Relaxed structures: P-1 HfZrO4(001) [baddeleyite (001)] on P42/mmc PtS(101)

2 cells of HfZrO4(001) on 2 of PtS(101), with [1-10] along [010]; the film is strained by −3.2% and −4.9% in the plane and +4.0% along its normal. The learned potential PET-MAD placed the film on the substrate, for up to three pairs of terminations. DFT then relaxed up to 6 Å on each side of the interface, with the rest of the substrate held and the rest of the film rigid, and the same atoms of each slab alone.

The interface (16 Hf, 64 O, 32 Pt, 32 S and 16 Zr atoms), relaxed in r2SCAN+rVV10:
160
Lattice="6.9529 0 0 0 7.0396 0 0 0 60.48" pbc="T T F"
S 0 3.448 7.699
S 3.476 3.448 7.699
Pt 1.737 2.14 8.49
Pt 5.214 2.14 8.49
Pt 0.003 5.553 8.507
Pt 3.479 5.553 8.507
S 0.001 0.762 9.155
S 3.477 0.762 9.155
S 0.002 5.122 10.71
S 3.478 5.122 10.71
Pt 0 0.27 11.429
Pt 3.477 0.27 11.429
Pt 1.74 3.781 11.424
Pt 5.217 3.781 11.424
S 0.002 2.452 12.186
S 3.478 2.452 12.186
S 0 6.826 13.691
S 3.476 6.826 13.691
Pt 0 1.975 14.447
Pt 3.476 1.975 14.447
Pt 1.738 5.495 14.447
Pt 5.215 5.495 14.447
S 0 4.164 15.203
S 3.476 4.164 15.203
S 0 1.503 16.714
S 3.476 1.503 16.714
Pt 1.738 0.172 17.47
Pt 5.215 0.172 17.47
Pt 0 3.692 17.47
Pt 3.476 3.692 17.47
S 0 5.881 18.226
S 3.476 5.881 18.226
S 0 3.22 19.737
S 3.476 3.22 19.737
Pt 1.738 1.889 20.493
Pt 5.215 1.889 20.493
Pt 0 5.409 20.493
Pt 3.476 5.409 20.493
S 0 0.558 21.249
S 3.476 0.558 21.249
S 0 4.937 22.76
S 3.476 4.937 22.76
Pt 0 0.086 23.516
Pt 3.476 0.086 23.516
Pt 1.738 3.606 23.516
Pt 5.215 3.606 23.516
S 0 2.275 24.272
S 3.476 2.275 24.272
S 6.952 6.65 25.791
S 3.463 6.657 25.795
Pt 0.013 1.815 26.532
Pt 3.419 1.822 26.537
Pt 1.736 5.332 26.61
Pt 5.212 5.341 26.618
S 3.471 3.988 27.382
S 6.951 3.981 27.354
S 3.376 1.294 28.758
S 6.9 1.302 28.76
Pt 5.142 6.951 29.263
Pt 1.668 6.962 29.436
Pt 3.339 3.451 29.598
Pt 6.85 3.477 29.565
S 3.47 5.683 30.202
S 6.835 5.673 30.178
O 3.009 2.654 31.557
O 6.605 2.925 31.585
O 5.313 0.24 32.11
O 1.846 5.14 32.231
Zr 4.816 2.283 32.457
Hf 1.343 3.172 32.645
Zr 0.098 6.303 32.788
Hf 3.681 6.115 32.881
O 1.052 0.94 33.124
O 4.494 4.33 33.166
O 3.73 1.081 33.861
O 0.282 4.613 34.01
O 5.818 2.445 34.296
O 2.423 6.122 34.501
O 5.394 6.271 34.483
O 1.961 2.9 34.575
Hf 1.984 0.961 35.132
Hf 5.469 4.275 35.152
Zr 5.192 0.973 35.596
Zr 1.734 4.62 35.696
O 0.223 0.712 36.001
O 3.721 4.316 36.089
O 3.353 1.358 36.603
O 6.807 4.872 36.641
O 5.528 2.743 36.929
O 2.028 6.284 37.026
O 1.754 3.449 37.497
O 5.231 6.969 37.497
Zr 3.697 3.122 37.922
Zr 0.22 6.642 37.922
Hf 6.928 3.356 38.355
Hf 3.451 6.876 38.355
O 0.321 1.411 38.765
O 3.798 4.931 38.765
O 3.13 1.673 39.341
O 6.607 5.193 39.341
O 5.189 3.054 39.64
O 1.713 6.573 39.64
O 1.048 3.319 40.213
O 4.525 6.839 40.213
Hf 1.393 1.371 40.626
Hf 4.869 4.891 40.626
Zr 4.623 1.607 41.06
Zr 1.147 5.127 41.06
O 6.565 1.281 41.483
O 3.089 4.801 41.483
O 2.788 1.947 42.064
O 6.264 5.467 42.064
O 4.951 3.382 42.353
O 1.474 6.902 42.353
O 4.652 0.53 42.932
O 1.176 4.05 42.932
Zr 6.595 0.203 43.358
Zr 3.118 3.722 43.358
Hf 2.873 0.437 43.79
Hf 6.349 3.957 43.79
O 6.696 2.011 44.201
O 3.219 5.531 44.201
O 2.552 2.274 44.777
O 6.028 5.794 44.777
O 1.134 0.135 45.075
O 4.611 3.654 45.075
O 3.947 0.4 45.648
O 0.47 3.92 45.648
Hf 0.815 1.972 46.061
Hf 4.291 5.492 46.061
Zr 4.045 2.208 46.495
Zr 0.568 5.728 46.495
O 5.987 1.882 46.918
O 2.51 5.402 46.918
O 2.22 2.516 47.476
O 5.697 6.036 47.476
O 0.876 0.432 47.852
O 4.352 3.952 47.852
O 4.063 1.012 48.299
O 0.586 4.531 48.299
Zr 5.992 0.797 48.826
Zr 2.515 4.317 48.826
Hf 2.321 0.987 49.214
Hf 5.797 4.507 49.214
O 6.021 2.561 49.765
O 2.544 6.08 49.765
O 2.073 2.797 50.131
O 5.549 6.316 50.131
O 0.614 0.758 50.682
O 4.09 4.278 50.682
O 3.639 0.968 50.981
O 0.163 4.488 50.981
Hf 0.318 2.604 51.599
Hf 3.794 6.124 51.599
Zr 3.683 2.684 51.886
Zr 0.207 6.204 51.886
O 5.557 2.486 52.601
O 2.08 6.005 52.601
O 1.927 2.648 52.802
O 5.403 6.168 52.802

The strained slab of P-1 HfZrO4(001) [baddeleyite (001)] alone (16 Hf, 64 O and 16 Zr atoms), relaxed in r2SCAN+rVV10:
96
Lattice="6.9529 0 0 0 7.0396 0 0 0 34.56" pbc="T T F"
O 6.09 2.792 6.691
O 2.477 2.732 6.839
O 1.806 6.011 6.817
O 5.218 6.71 6.844
Zr 4.331 2.568 7.597
Zr 0.014 6.289 7.72
Hf 0.774 2.817 7.821
Hf 3.513 6.215 7.817
O 4.175 4.406 8.375
O 0.673 0.933 8.476
O 3.639 1.016 8.826
O 0.217 4.568 8.82
O 5.633 2.549 9.368
O 2.256 6.085 9.483
O 5.457 6.338 9.576
O 1.809 2.826 9.715
Hf 5.426 4.385 10.222
Hf 1.954 0.88 10.284
Zr 5.233 1.014 10.656
Zr 1.747 4.565 10.706
O 0.213 0.848 11.192
O 3.708 4.382 11.178
O 3.395 1.395 11.645
O 6.848 4.915 11.64
O 5.523 2.82 12.015
O 2.038 6.354 12.045
O 1.761 3.468 12.569
O 5.238 6.988 12.569
Zr 3.704 3.141 12.994
Zr 0.227 6.661 12.994
Hf 6.934 3.376 13.426
Hf 3.458 6.895 13.426
O 0.328 1.43 13.837
O 3.804 4.95 13.837
O 3.137 1.693 14.413
O 6.614 5.212 14.413
O 5.196 3.073 14.711
O 1.72 6.593 14.711
O 1.055 3.338 15.285
O 4.532 6.858 15.285
Hf 1.4 1.39 15.698
Hf 4.876 4.91 15.698
Zr 4.63 1.627 16.131
Zr 1.154 5.147 16.131
O 6.572 1.3 16.555
O 3.095 4.82 16.555
O 2.794 1.967 17.136
O 6.271 5.487 17.136
O 4.958 3.402 17.425
O 1.481 6.921 17.425
O 4.659 0.549 18.004
O 1.183 4.069 18.004
Zr 6.602 0.222 18.43
Zr 3.125 3.742 18.43
Hf 2.88 0.457 18.862
Hf 6.356 3.976 18.862
O 6.703 2.031 19.272
O 3.226 5.551 19.272
O 2.559 2.293 19.849
O 6.035 5.813 19.849
O 1.141 0.154 20.147
O 4.618 3.674 20.147
O 3.954 0.419 20.72
O 0.477 3.939 20.72
Hf 0.821 1.991 21.133
Hf 4.298 5.511 21.133
Zr 4.052 2.228 21.567
Zr 0.575 5.747 21.567
O 5.994 1.901 21.99
O 2.517 5.421 21.99
O 2.227 2.535 22.548
O 5.704 6.055 22.548
O 0.883 0.451 22.924
O 4.359 3.971 22.924
O 4.07 1.031 23.37
O 0.593 4.551 23.37
Zr 5.999 0.816 23.898
Zr 2.522 4.336 23.898
Hf 2.328 1.006 24.286
Hf 5.804 4.526 24.286
O 6.028 2.58 24.837
O 2.551 6.1 24.837
O 2.08 2.816 25.203
O 5.556 6.336 25.203
O 0.62 0.778 25.754
O 4.097 4.298 25.754
O 3.646 0.987 26.053
O 0.17 4.507 26.053
Hf 0.325 2.624 26.67
Hf 3.801 6.144 26.67
Zr 3.69 2.703 26.958
Zr 0.214 6.223 26.958
O 5.564 2.505 27.673
O 2.087 6.025 27.673
O 1.933 2.668 27.874
O 5.41 6.187 27.874

The interface (16 Hf, 64 O, 32 Pt, 32 S and 16 Zr atoms), relaxed in r2SCAN+rVV10:
160
Lattice="6.9529 0 0 0 7.0396 0 0 0 60.48" pbc="T T F"
S 0 3.448 7.638
S 3.476 3.448 7.638
Pt 1.737 2.14 8.43
Pt 5.214 2.14 8.43
Pt 0.003 5.553 8.446
Pt 3.479 5.553 8.446
S 0.001 0.762 9.094
S 3.477 0.762 9.094
S 0.002 5.122 10.649
S 3.478 5.122 10.649
Pt 0 0.27 11.368
Pt 3.477 0.27 11.368
Pt 1.74 3.781 11.364
Pt 5.217 3.781 11.364
S 0.002 2.452 12.125
S 3.478 2.452 12.125
S 0 6.826 13.631
S 3.476 6.826 13.631
Pt 0 1.975 14.386
Pt 3.476 1.975 14.386
Pt 1.738 5.495 14.386
Pt 5.215 5.495 14.386
S 0 4.164 15.142
S 3.476 4.164 15.142
S 0 1.503 16.654
S 3.476 1.503 16.654
Pt 1.738 0.172 17.409
Pt 5.215 0.172 17.409
Pt 0 3.692 17.409
Pt 3.476 3.692 17.409
S 0 5.881 18.165
S 3.476 5.881 18.165
S 0 3.22 19.677
S 3.476 3.22 19.677
Pt 1.738 1.889 20.432
Pt 5.215 1.889 20.432
Pt 0 5.409 20.432
Pt 3.476 5.409 20.432
S 0 0.558 21.188
S 3.476 0.558 21.188
S 0 4.937 22.7
S 3.476 4.937 22.7
Pt 0 0.086 23.455
Pt 3.476 0.086 23.455
Pt 1.738 3.606 23.455
Pt 5.215 3.606 23.455
S 0 2.275 24.211
S 3.476 2.275 24.211
S 3.468 6.655 25.731
S 6.944 6.667 25.738
Pt 3.47 1.825 26.475
Pt 6.921 1.838 26.482
Pt 1.732 5.34 26.557
Pt 5.209 5.339 26.552
S 3.474 3.974 27.275
S 6.943 3.996 27.322
S 6.901 1.35 28.713
S 3.412 1.359 28.716
Pt 1.675 6.981 29.219
Pt 5.186 7.017 29.285
Pt 6.865 3.496 29.539
Pt 3.35 3.569 29.495
S 3.426 5.73 29.944
S 6.926 5.691 30.135
O 6.658 2.962 31.687
O 2.989 3.7 31.71
O 2.531 0.51 31.839
O 5.226 6.49 32.232
Hf 3.148 5.728 32.514
Hf 6.223 1.183 32.646
Zr 6.339 4.817 32.831
Zr 2.677 2.101 32.867
O 1.239 5.443 33.249
O 4.67 1.976 33.411
O 0.855 1.432 33.886
O 4.409 4.796 33.92
O 3.061 6.955 34.346
O 6.521 3.569 34.456
O 6.239 6.528 34.58
O 2.729 2.895 34.812
Zr 1.234 6.64 35.209
Zr 4.693 3.144 35.304
Hf 0.987 2.909 35.736
Hf 4.528 6.423 35.658
O 4.79 1.328 36.127
O 1.263 4.883 36.144
O 0.687 1.045 36.649
O 4.169 4.596 36.675
O 6.218 3.188 37.032
O 2.769 6.719 37.003
O 2.103 2.941 37.56
O 5.579 6.461 37.56
Hf 5.923 1.37 37.973
Hf 2.447 4.889 37.973
Zr 2.201 1.133 38.407
Zr 5.677 4.653 38.407
O 4.143 1.46 38.83
O 0.666 4.979 38.83
O 0.365 0.793 39.411
O 3.842 4.313 39.411
O 6.005 2.878 39.7
O 2.528 6.398 39.7
O 2.23 2.211 40.279
O 5.707 5.731 40.279
Zr 4.172 2.538 40.705
Zr 0.696 6.058 40.705
Hf 0.45 2.303 41.137
Hf 3.927 5.823 41.137
O 4.273 0.729 41.548
O 0.797 4.249 41.548
O 0.13 0.467 42.124
O 3.606 3.986 42.124
O 5.665 2.606 42.422
O 2.188 6.126 42.422
O 1.524 2.341 42.995
O 5.001 5.861 42.995
Hf 5.345 0.769 43.408
Hf 1.869 4.289 43.408
Zr 1.622 0.532 43.842
Zr 5.099 4.052 43.842
O 3.564 0.859 44.265
O 0.088 4.379 44.265
O 6.74 0.193 44.846
O 3.263 3.712 44.846
O 5.426 2.277 45.136
O 1.95 5.797 45.136
O 1.652 1.61 45.715
O 5.128 5.13 45.715
Zr 3.594 1.937 46.14
Zr 0.118 5.457 46.14
Hf 6.825 1.703 46.572
Hf 3.349 5.223 46.572
O 3.695 0.128 46.983
O 0.219 3.648 46.983
O 3.07 3.398 47.533
O 6.546 6.918 47.533
O 5.123 1.986 47.925
O 1.646 5.506 47.925
O 1.079 1.734 48.36
O 4.555 5.253 48.36
Hf 4.774 0.146 48.872
Hf 1.298 3.665 48.872
Zr 4.589 3.489 49.271
Zr 1.113 7.008 49.271
O 3.05 0.191 49.842
O 6.526 3.711 49.842
O 2.78 3.243 50.199
O 6.257 6.763 50.199
O 4.817 1.755 50.761
O 1.341 5.275 50.761
O 1.123 1.309 51.043
O 4.6 4.829 51.043
Zr 2.987 1.452 51.723
Zr 6.464 4.972 51.723
Hf 6.38 1.342 51.95
Hf 2.904 4.862 51.95
O 6.546 3.208 52.678
O 3.07 6.727 52.678
O 2.918 3.11 52.876
O 6.395 6.629 52.876

The strained slab of P-1 HfZrO4(001) [baddeleyite (001)] alone (16 Hf, 64 O and 16 Zr atoms), relaxed in r2SCAN+rVV10:
96
Lattice="6.9529 0 0 0 7.0396 0 0 0 34.56" pbc="T T F"
O 6.174 4.03 6.695
O 6.441 0.42 6.808
O 3.309 6.387 6.926
O 1.973 2.862 6.969
Hf 6.651 2.267 7.557
Zr 6.099 5.717 7.72
Zr 2.893 1.135 7.804
Hf 2.737 4.597 7.8
O 4.649 2.034 8.196
O 1.115 5.486 8.373
O 1.04 1.371 8.932
O 4.44 4.95 8.904
O 6.523 3.379 9.361
O 3.019 0.031 9.519
O 2.712 3.245 9.552
O 6.175 6.566 9.69
Zr 4.687 3.132 10.2
Zr 1.163 6.657 10.283
Hf 1.042 2.908 10.679
Hf 4.483 6.427 10.727
O 4.698 1.378 11.144
O 1.23 4.872 11.155
O 4.163 4.569 11.649
O 0.682 1.075 11.669
O 6.238 3.197 11.999
O 2.74 6.703 12.042
O 2.1 2.946 12.556
O 5.577 6.465 12.556
Hf 5.921 1.374 12.969
Hf 2.445 4.893 12.969
Zr 2.199 1.137 13.402
Zr 5.675 4.657 13.402
O 4.141 1.464 13.826
O 0.664 4.984 13.826
O 0.363 0.797 14.407
O 3.84 4.317 14.407
O 6.003 2.882 14.696
O 2.526 6.402 14.696
O 2.228 2.215 15.275
O 5.705 5.735 15.275
Zr 4.17 2.542 15.701
Zr 0.694 6.062 15.701
Hf 0.448 2.308 16.133
Hf 3.925 5.827 16.133
O 4.271 0.733 16.544
O 0.795 4.253 16.544
O 0.128 0.471 17.12
O 3.604 3.991 17.12
O 5.663 2.61 17.418
O 2.186 6.13 17.418
O 1.522 2.345 17.991
O 4.999 5.865 17.991
Hf 5.343 0.773 18.404
Hf 1.867 4.293 18.404
Zr 1.62 0.536 18.838
Zr 5.097 4.056 18.838
O 3.562 0.863 19.261
O 0.086 4.383 19.261
O 6.738 0.197 19.842
O 3.261 3.716 19.842
O 5.425 2.281 20.131
O 1.948 5.801 20.131
O 1.65 1.614 20.71
O 5.126 5.134 20.71
Zr 3.592 1.941 21.136
Zr 0.116 5.461 21.136
Hf 6.823 1.707 21.568
Hf 3.347 5.227 21.568
O 3.693 0.133 21.979
O 0.217 3.652 21.979
O 3.068 3.402 22.529
O 6.544 6.922 22.529
O 5.121 1.99 22.921
O 1.644 5.51 22.921
O 1.077 1.738 23.356
O 4.553 5.257 23.356
Hf 4.772 0.15 23.868
Hf 1.296 3.67 23.868
Zr 4.587 3.493 24.266
Zr 1.111 7.012 24.266
O 3.048 0.195 24.837
O 6.524 3.715 24.837
O 2.779 3.247 25.194
O 6.255 6.767 25.194
O 4.815 1.759 25.757
O 1.339 5.279 25.757
O 1.121 1.314 26.039
O 4.598 4.833 26.039
Zr 2.985 1.456 26.719
Zr 6.462 4.976 26.719
Hf 6.378 1.346 26.946
Hf 2.902 4.866 26.946
O 6.544 3.212 27.674
O 3.068 6.731 27.674
O 2.916 3.114 27.872
O 6.393 6.633 27.872
